Relaxed surfaces of ScTiAlO5 (Pnma)

Miller indices refer to the conventional cell with roughly a = 9.9 Å, b = 3.7 Å, c = 9.8 Å. A slab's termination, or an adsorbate's site, needn't be the most stable one. Unless it was free, the lattice is the bulk crystal's, which may come from another functional.

A (100) slab (8 Al, 40 O, 8 Sc and 8 Ti atoms), relaxed in r2SCAN:
64
Lattice="3.698 0 0 0 9.7353 0 0 0 34.9667" pbc="T T F"
Sc 0.925 0.594 7.606
O 2.774 9.658 7.595
O 0.925 2.474 8.031
O 2.774 7.147 8.646
O 2.774 4.316 9.135
Ti 0.925 3.73 9.293
Al 2.774 8.854 9.396
O 0.925 9.388 9.425
Ti 2.774 6.158 10.063
O 0.925 5.521 10.427
O 2.774 0.68 10.663
Al 0.925 0.968 10.812
O 0.925 2.783 10.848
O 2.774 7.794 10.979
Sc 0.925 4.37 12.406
O 0.925 0.204 12.479
Sc 2.774 9.052 12.496
O 2.774 5.098 12.567
O 0.925 2.816 13.759
O 2.774 7.598 13.874
O 2.774 0.522 14.35
Ti 0.925 1.154 14.421
O 0.925 5.375 14.398
Al 2.774 5.776 14.368
Al 0.925 3.756 15.513
O 2.774 4.148 15.557
Ti 2.774 8.415 15.574
O 0.925 9.019 15.632
O 0.925 1.947 16.08
O 2.774 6.721 16.107
O 0.925 4.42 17.442
Sc 0.925 0.39 17.504
Sc 2.774 5.258 17.463
O 2.774 9.287 17.525
O 0.925 1.853 18.86
O 2.774 6.815 18.887
O 2.774 4.151 19.335
Ti 0.925 3.548 19.393
O 0.925 9.016 19.409
Al 2.774 8.624 19.454
Ti 2.774 6.022 20.546
O 2.774 0.507 20.569
Al 0.925 0.909 20.599
O 0.925 5.39 20.617
O 0.925 2.73 21.093
O 2.774 7.684 21.208
O 0.925 0.23 22.4
Sc 0.925 4.185 22.471
O 2.774 5.072 22.488
Sc 2.774 9.238 22.561
O 0.925 2.926 23.988
O 2.774 7.65 24.119
Al 2.774 5.836 24.155
O 0.925 5.548 24.304
O 2.774 0.653 24.54
Ti 0.925 1.29 24.904
O 2.774 4.52 25.541
Al 0.925 3.987 25.571
Ti 2.774 8.598 25.673
O 0.925 9.183 25.832
O 0.925 2.28 26.32
O 2.774 7.342 26.935
O 0.925 4.791 27.372
Sc 2.774 5.462 27.361

A (100) slab (8 Al, 40 O, 8 Sc and 8 Ti atoms), relaxed in r2SCAN:
64
Lattice="3.698 0 0 0 9.7353 0 0 0 35.0949" pbc="T T F"
O 0.925 4.812 7.426
Sc 2.774 5.484 7.662
O 0.925 1.999 8.666
O 2.774 7.007 8.859
Ti 0.925 3.593 9.278
O 2.774 4.304 9.289
O 0.925 9.09 9.45
Al 2.774 8.698 9.624
Al 0.925 1.042 10.287
O 2.774 0.611 10.567
O 0.925 5.521 10.65
Ti 2.774 6.057 10.663
O 0.925 2.812 10.997
O 2.774 7.746 11.211
Sc 0.925 4.283 12.475
O 2.774 5.163 12.477
O 0.925 0.327 12.612
Sc 2.774 9.277 12.558
O 0.925 2.884 13.895
O 2.774 7.701 13.918
O 0.925 5.452 14.38
O 2.774 0.589 14.451
Ti 0.925 1.182 14.472
Al 2.774 5.882 14.455
Al 0.925 3.804 15.599
O 2.774 4.245 15.588
Ti 2.774 8.49 15.613
O 0.925 9.084 15.704
O 2.774 6.788 16.147
O 0.925 2.004 16.166
O 0.925 4.491 17.484
Sc 2.774 5.34 17.53
Sc 0.925 0.472 17.564
O 2.774 9.359 17.611
O 0.925 1.921 18.948
O 2.774 6.871 18.929
O 2.774 4.216 19.39
Ti 0.925 3.623 19.482
Al 2.774 8.672 19.496
O 0.925 9.113 19.507
Al 0.925 1.014 20.64
O 0.925 5.457 20.644
Ti 2.774 6.05 20.623
O 2.774 0.585 20.715
O 0.925 2.833 21.177
O 2.774 7.751 21.2
Sc 0.925 4.409 22.537
O 2.774 5.195 22.483
O 0.925 0.295 22.618
Sc 2.774 9.15 22.62
O 0.925 2.878 23.884
O 2.774 7.679 24.098
O 2.774 0.653 24.444
Ti 0.925 1.19 24.432
O 0.925 5.479 24.528
Al 2.774 5.909 24.808
Al 0.925 3.831 25.471
O 2.774 4.222 25.645
Ti 2.774 8.46 25.817
O 0.925 9.171 25.806
O 0.925 2.14 26.236
O 2.774 6.867 26.429
Sc 0.925 0.616 27.433
O 2.774 9.679 27.669

A (101) slab (8 Al, 40 O, 8 Sc and 8 Ti atoms), relaxed in r2SCAN:
64
Lattice="3.698 0 0 0 13.9942 0 0 0 28.9032" pbc="T T F"
O 2.774 11.605 7.237
Ti 0.925 11.963 7.733
O 0.925 13.679 8.031
O 2.774 5.731 8.118
O 0.925 3.384 8.245
Ti 2.774 4.091 8.613
Sc 0.925 1.429 8.974
O 2.774 8.407 9.167
O 0.925 11.252 9.457
O 2.774 1.78 9.608
Sc 0.925 9.022 9.567
Al 2.774 6.603 9.798
O 0.925 6.842 10.146
O 2.774 4.672 10.312
Al 0.925 12.581 10.739
O 0.925 0.517 10.941
O 2.774 12.869 10.928
Al 2.774 0.895 11.289
O 0.925 9.051 11.548
O 2.774 6.818 11.843
Al 0.925 7.079 12.064
O 2.774 2.549 12.232
Sc 2.774 4.651 12.292
O 0.925 11.772 12.447
O 0.925 5.238 12.921
O 2.774 0.326 13.13
Sc 2.774 12.333 13.095
Ti 0.925 9.717 13.184
O 2.774 10.207 13.563
O 0.925 7.957 13.749
Ti 2.774 1.919 13.983
O 2.774 4.05 14.436
O 0.925 2.274 14.467
Ti 0.925 4.405 14.92
O 2.774 12.361 15.154
O 0.925 10.111 15.34
Ti 2.774 10.601 15.719
O 0.925 5.998 15.773
Sc 0.925 7.985 15.808
O 2.774 1.086 15.982
O 2.774 8.546 16.457
Sc 0.925 1.672 16.611
O 0.925 3.774 16.671
Al 2.774 13.238 16.839
O 0.925 13.5 17.06
O 2.774 11.267 17.355
Al 0.925 5.428 17.615
O 2.774 5.807 17.962
O 0.925 7.449 17.975
Al 2.774 7.737 18.164
O 0.925 1.651 18.592
O 2.774 13.475 18.757
Al 0.925 13.715 19.105
O 0.925 4.543 19.295
Sc 2.774 11.296 19.337
O 2.774 9.065 19.446
O 0.925 11.911 19.736
Sc 2.774 4.895 19.929
Ti 0.925 2.233 20.29
O 2.774 2.94 20.658
O 0.925 0.592 20.785
O 2.774 6.639 20.873
Ti 2.774 8.355 21.171
O 0.925 8.713 21.666

A (011) slab (12 Al, 60 O, 12 Sc and 12 Ti atoms), relaxed in r2SCAN:
96
Lattice="10.0529 0 0 0 10.414 0 0 0 23.98" pbc="T T F"
O 5.603 1.993 7.436
O 9.477 7.2 7.436
O 9.504 1.96 7.607
O 5.576 7.167 7.607
O 2.507 1.137 7.843
Sc 7.558 1.098 7.821
O 2.519 6.345 7.843
Sc 7.522 6.305 7.821
Ti 4.349 0.58 8.171
O 6.154 4.847 8.185
Ti 0.677 5.787 8.171
O 8.925 10.054 8.185
Al 0.602 0.652 8.295
O 8.932 4.872 8.262
Al 4.424 5.859 8.295
O 6.148 10.079 8.262
O 1.097 4.07 8.671
O 3.908 4.125 8.665
O 1.119 9.332 8.665
O 3.929 9.277 8.671
Ti 5.607 3.273 8.829
Ti 9.472 8.48 8.829
Al 9.474 3.25 8.967
Al 5.606 8.457 8.967
O 7.525 2.525 9.227
Sc 2.481 2.724 9.205
O 7.555 7.732 9.227
Sc 2.545 7.931 9.205
O 4.359 1.656 9.654
O 0.667 6.863 9.654
O 0.682 1.66 9.762
O 4.344 6.867 9.762
O 5.649 3.51 10.854
O 9.442 3.504 10.879
O 5.637 8.711 10.879
O 9.43 8.717 10.854
Sc 7.539 2.471 11.274
O 2.528 2.661 11.272
Sc 7.541 7.678 11.274
O 2.498 7.868 11.272
Ti 4.444 1.855 11.631
Al 0.599 1.983 11.568
Ti 0.583 7.062 11.631
Al 4.428 7.19 11.568
O 6.148 1.06 11.786
O 8.93 1.116 11.811
O 6.149 6.323 11.811
O 8.932 6.267 11.786
O 3.904 0.243 12.169
O 1.121 0.299 12.194
O 1.123 5.45 12.169
O 3.905 5.506 12.194
Ti 5.609 4.711 12.349
Ti 9.47 9.918 12.349
Al 9.454 4.583 12.412
Al 5.625 9.79 12.412
O 7.525 3.905 12.708
Sc 2.514 4.095 12.706
O 7.555 9.112 12.708
Sc 2.512 9.302 12.706
O 0.611 3.062 13.102
O 4.404 3.056 13.126
O 0.623 8.263 13.126
O 4.416 8.269 13.102
O 9.371 4.905 14.218
O 5.709 10.112 14.218
O 5.694 4.91 14.326
O 9.386 10.117 14.326
Sc 7.572 3.841 14.775
O 2.528 4.04 14.753
Sc 7.508 9.048 14.775
O 2.498 9.247 14.753
Al 0.579 3.316 15.013
Al 4.447 8.523 15.013
Ti 4.446 3.293 15.151
Ti 0.58 8.5 15.151
O 6.145 2.441 15.315
O 8.956 2.496 15.309
O 8.934 7.648 15.315
O 6.124 7.703 15.309
Al 5.629 0.706 15.685
O 1.121 1.693 15.718
Al 9.45 5.913 15.685
O 3.905 6.9 15.718
Ti 9.376 0.779 15.809
O 3.898 1.719 15.795
Ti 5.704 5.986 15.809
O 1.128 6.926 15.795
O 7.534 0.221 16.137
O 7.546 5.428 16.137
Sc 2.531 0.261 16.159
Sc 2.495 5.468 16.159
O 0.549 4.605 16.373
O 4.477 9.812 16.373
O 4.45 4.572 16.544
O 0.576 9.779 16.544

A (010) slab (12 Al, 60 O, 12 Sc and 12 Ti atoms), relaxed in r2SCAN:
96
Lattice="9.7353 0 0 0 10.0529 0 0 0 24.145" pbc="T T F"
O 2.835 3.93 7.277
O 2.032 8.956 7.277
O 5.346 0.595 7.397
O 2.859 1.127 7.368
O 0.455 2.522 7.441
Sc 4.338 2.552 7.432
O 9.257 5.621 7.397
O 2.008 6.153 7.368
O 4.413 7.548 7.441
Sc 0.529 7.578 7.432
Ti 1.065 4.344 7.539
O 5.227 4.477 7.527
Ti 3.802 9.371 7.539
O 9.376 9.504 7.527
Al 1.141 0.578 7.679
Al 3.726 5.605 7.679
Ti 6.071 0.558 9.155
O 7.792 1.1 9.211
O 5.192 2.525 9.247
O 7.725 3.891 9.223
Ti 8.532 5.585 9.155
O 6.81 6.126 9.211
O 9.411 7.551 9.247
O 6.878 8.918 9.223
Sc 9.25 2.478 9.285
O 0.67 4.356 9.33
Al 5.91 4.433 9.259
Sc 5.353 7.505 9.285
O 4.197 9.382 9.33
Al 8.693 9.459 9.259
O 0.721 0.686 9.416
O 4.146 5.713 9.416
O 5.479 0.625 11.086
Sc 4.365 2.512 11.119
O 5.472 4.427 11.111
O 9.124 5.652 11.086
Sc 0.502 7.539 11.119
O 9.131 9.453 11.111
Al 1.064 0.604 11.219
O 2.863 1.124 11.229
O 0.334 2.518 11.189
O 2.91 3.905 11.214
Ti 1.211 4.445 11.24
Al 3.803 5.63 11.219
O 2.005 6.15 11.229
O 4.534 7.545 11.189
O 1.958 8.932 11.214
Ti 3.657 9.471 11.24
Ti 6.078 0.582 12.905
O 7.778 1.121 12.931
O 7.73 3.903 12.916
Al 5.932 4.423 12.926
Ti 8.525 5.608 12.905
O 6.825 6.148 12.931
O 6.873 8.929 12.916
Al 8.671 9.449 12.926
O 0.604 0.6 13.034
O 5.201 2.508 12.956
Sc 9.233 2.514 13.026
O 4.263 5.626 13.034
Sc 5.37 7.541 13.026
O 9.401 7.535 12.956
O 0.611 4.401 13.059
O 4.257 9.428 13.059
O 5.589 4.34 14.729
O 9.014 9.367 14.729
O 5.538 0.671 14.815
O 9.065 5.697 14.815
Al 1.042 0.593 14.886
O 2.857 1.135 14.922
O 0.324 2.502 14.898
Sc 4.383 2.548 14.86
O 2.925 3.926 14.934
Al 3.826 5.62 14.886
O 2.01 6.162 14.922
O 4.543 7.528 14.898
Sc 0.485 7.574 14.86
O 1.943 8.953 14.934
Ti 1.203 4.468 14.99
Ti 3.665 9.495 14.99
Al 6.009 4.448 16.466
Al 8.594 9.475 16.466
O 0.359 0.549 16.618
Ti 5.933 0.682 16.606
O 4.508 5.575 16.618
Ti 8.67 5.708 16.606
O 5.323 2.504 16.704
Sc 9.206 2.475 16.713
O 0.478 4.432 16.748
Sc 5.397 7.501 16.713
O 9.28 7.531 16.704
O 4.39 9.458 16.748
O 7.727 3.9 16.777
O 6.876 8.926 16.777
O 7.703 1.096 16.868
O 6.9 6.123 16.868

A (201) slab (12 Al, 60 O, 12 Sc and 12 Ti atoms), relaxed in r2SCAN with the first 44 atoms held:
96
Lattice="3.698 0 0 0 21.9127 0 0 0 28.7329" pbc="T T F"
O 0.925 16.269 11.731
Sc 2.774 2.462 11.8
O 0.925 20.133 11.803
O 2.774 13.503 11.916
O 2.774 10.67 11.966
Al 2.774 20.507 11.996
O 0.925 6.057 12.116
Al 0.925 18.133 12.086
O 0.925 3.224 12.165
Sc 0.925 14.265 12.281
O 2.774 18.507 12.278
O 2.774 0.458 12.35
O 0.925 8.614 12.899
Ti 2.774 9.191 13.101
Al 2.774 12.038 13.281
O 0.925 12.412 13.474
O 2.774 20.542 13.933
O 2.774 2.577 13.981
Sc 0.925 6.769 14.068
O 0.925 17.869 14.07
Ti 2.774 0.389 14.213
O 0.925 14.939 14.174
Ti 0.925 3.076 14.335
O 2.774 10.439 14.374
O 2.774 7.508 14.478
Sc 2.774 18.608 14.48
O 0.925 0.888 14.567
O 0.925 4.836 14.615
O 2.774 12.966 15.074
Al 0.925 13.339 15.267
Ti 0.925 16.186 15.447
O 2.774 16.764 15.649
O 0.925 3.007 16.198
O 0.925 6.87 16.27
Sc 2.774 11.112 16.267
O 2.774 0.241 16.383
O 2.774 19.32 16.432
Al 2.774 7.244 16.462
Al 0.925 4.871 16.552
O 0.925 11.874 16.632
O 0.925 14.708 16.582
Sc 0.925 1.003 16.748
O 2.774 5.245 16.745
O 2.774 9.108 16.817
O 2.774 1.963 7.5
O 2.774 4.807 7.548
Sc 0.925 5.323 7.955
O 0.925 21.705 8.353
Ti 2.774 0.575 8.524
Al 2.774 3.285 8.846
O 0.925 3.659 9.045
O 2.774 12.01 9.299
O 2.774 15.741 9.401
O 0.925 6.333 9.632
Sc 0.925 20.117 9.714
O 0.925 9.299 9.767
O 2.774 1.724 9.911
Ti 2.774 13.605 9.944
Ti 0.925 16.256 9.91
O 0.925 18.05 9.884
Sc 2.774 10.065 10.074
O 0.925 14.12 10.098
O 2.774 20.696 10.07
O 2.774 4.311 10.595
Al 0.925 4.681 10.903
Ti 0.925 7.585 10.966
O 2.774 8.126 11.176
O 0.925 17.26 17.296
Ti 2.774 17.855 17.596
Al 2.774 20.692 17.815
O 0.925 21.034 17.875
O 0.925 4.691 18.424
O 2.774 7.262 18.54
Sc 0.925 15.41 18.502
O 0.925 1.713 18.593
O 2.774 11.16 18.6
Ti 2.774 9.084 18.655
Sc 2.774 5.209 18.872
O 2.774 16.172 18.855
O 2.774 19.048 18.872
O 0.925 13.491 19.065
O 0.925 9.442 19.16
Ti 0.925 11.639 19.198
O 2.774 21.608 19.475
Al 0.925 21.839 19.787
Ti 0.925 2.743 20.039
O 2.774 3.588 20.17
O 0.925 15.652 20.636
Al 2.774 16.01 20.823
O 0.925 11.913 20.907
Al 0.925 13.779 20.922
Sc 2.774 19.53 20.869
O 0.925 20.352 20.916
O 0.925 1.352 21.034
O 2.774 14.171 21.292
O 2.774 17.652 21.421

A (302) slab (16 Al, 80 O, 16 Sc and 16 Ti atoms), relaxed in r2SCAN with the first 56 atoms held:
128
Lattice="3.698 0 0 0 35.4574 0 0 0 25.5715" pbc="T T F"
O 0.925 6.191 10.714
O 2.774 23.871 10.677
O 2.774 16.212 10.854
O 0.925 33.907 10.909
Sc 0.925 4.133 11.008
Sc 2.774 21.884 10.975
Al 0.925 16.558 11.093
Ti 2.774 25.582 11.176
O 2.774 27.782 11.221
Ti 2.774 34.454 11.182
Al 0.925 7.995 11.301
O 0.925 10.014 11.272
O 2.774 8.342 11.539
Al 2.774 10.361 11.511
Ti 0.925 19.36 11.63
O 0.925 26.032 11.59
Ti 0.925 28.232 11.636
Al 2.774 1.798 11.718
Sc 2.774 14.223 11.804
Sc 0.925 31.93 11.836
O 2.774 19.907 11.903
O 0.925 2.145 11.957
O 2.774 12.165 12.097
O 0.925 29.943 12.135
O 0.925 14.933 12.262
O 2.774 32.611 12.335
O 2.774 0.074 12.601
O 0.925 17.75 12.569
O 0.925 4.563 12.97
O 2.774 22.345 13.002
O 0.925 7.484 13.236
O 2.774 25.162 13.31
O 2.774 10.152 13.437
O 0.925 27.929 13.475
O 2.774 2.492 13.614
Sc 2.774 8.165 13.736
O 0.925 20.187 13.669
Sc 0.925 25.871 13.768
Al 0.925 2.839 13.853
Ti 2.774 11.862 13.936
Ti 2.774 20.735 13.942
O 2.774 14.062 13.982
O 0.925 31.752 14.032
Al 0.925 29.733 14.061
O 2.774 30.08 14.299
Al 2.774 32.099 14.271
Ti 0.925 5.64 14.39
O 0.925 12.313 14.35
Ti 0.925 14.513 14.396
Al 2.774 23.536 14.479
Sc 2.774 0.504 14.564
Sc 0.925 18.21 14.596
O 2.774 6.188 14.663
O 0.925 23.883 14.717
O 0.925 16.223 14.895
O 2.774 33.903 14.857
O 0.925 31.894 7.476
O 2.774 14.536 7.581
O 2.774 2.298 7.761
O 0.925 20.183 7.791
O 0.925 34.996 7.863
O 2.774 17.46 7.968
O 0.925 12.106 8.063
Sc 0.925 18.287 8.147
O 2.774 29.768 8.173
Sc 2.774 0.202 8.279
O 2.774 5.938 8.325
Ti 2.774 12.989 8.314
O 0.925 23.699 8.401
Al 0.925 30.334 8.498
Ti 2.774 3.776 8.592
Al 0.925 21.71 8.598
Ti 0.925 33.091 8.72
O 0.925 4.239 8.847
O 2.774 22.103 8.799
Al 2.774 23.965 8.815
Ti 0.925 6.441 8.89
Al 2.774 15.882 8.889
O 0.925 8.182 9.09
Sc 0.925 10.384 9.139
Sc 2.774 27.942 9.099
O 2.774 33.672 9.142
O 2.774 25.876 9.231
O 0.925 15.928 9.257
O 0.925 28.606 9.526
O 2.774 10.684 9.662
O 2.774 13.571 9.941
O 0.925 31.495 9.872
O 0.925 18.364 10.193
O 2.774 0.675 10.252
O 2.774 3.424 10.532
O 0.925 21.264 10.486
O 0.925 1.213 15.039
O 2.774 18.831 15.085
O 0.925 3.962 15.319
O 2.774 21.73 15.378
O 0.925 26.524 15.631
O 2.774 8.599 15.7
O 0.925 29.41 15.909
O 2.774 11.489 16.046
O 0.925 14.218 16.341
O 2.774 24.166 16.314
O 0.925 6.422 16.429
Sc 2.774 29.71 16.433
Sc 0.925 12.153 16.473
O 2.774 31.913 16.481
O 2.774 0.398 16.725
Al 0.925 24.213 16.682
Ti 2.774 33.654 16.682
Al 0.925 16.129 16.756
O 0.925 17.991 16.773
Ti 2.774 7.004 16.852
Ti 0.925 0.861 16.98
Al 2.774 18.385 16.974
Al 2.774 9.761 17.073
O 2.774 16.395 17.171
O 0.925 34.157 17.247
Sc 0.925 4.435 17.293
Ti 0.925 27.105 17.257
O 0.925 10.326 17.399
Sc 2.774 21.807 17.424
O 2.774 27.989 17.509
O 0.925 22.634 17.604
O 2.774 5.099 17.709
O 0.925 2.339 17.811
O 2.774 19.911 17.781
O 0.925 25.558 17.991
O 2.774 8.201 18.096
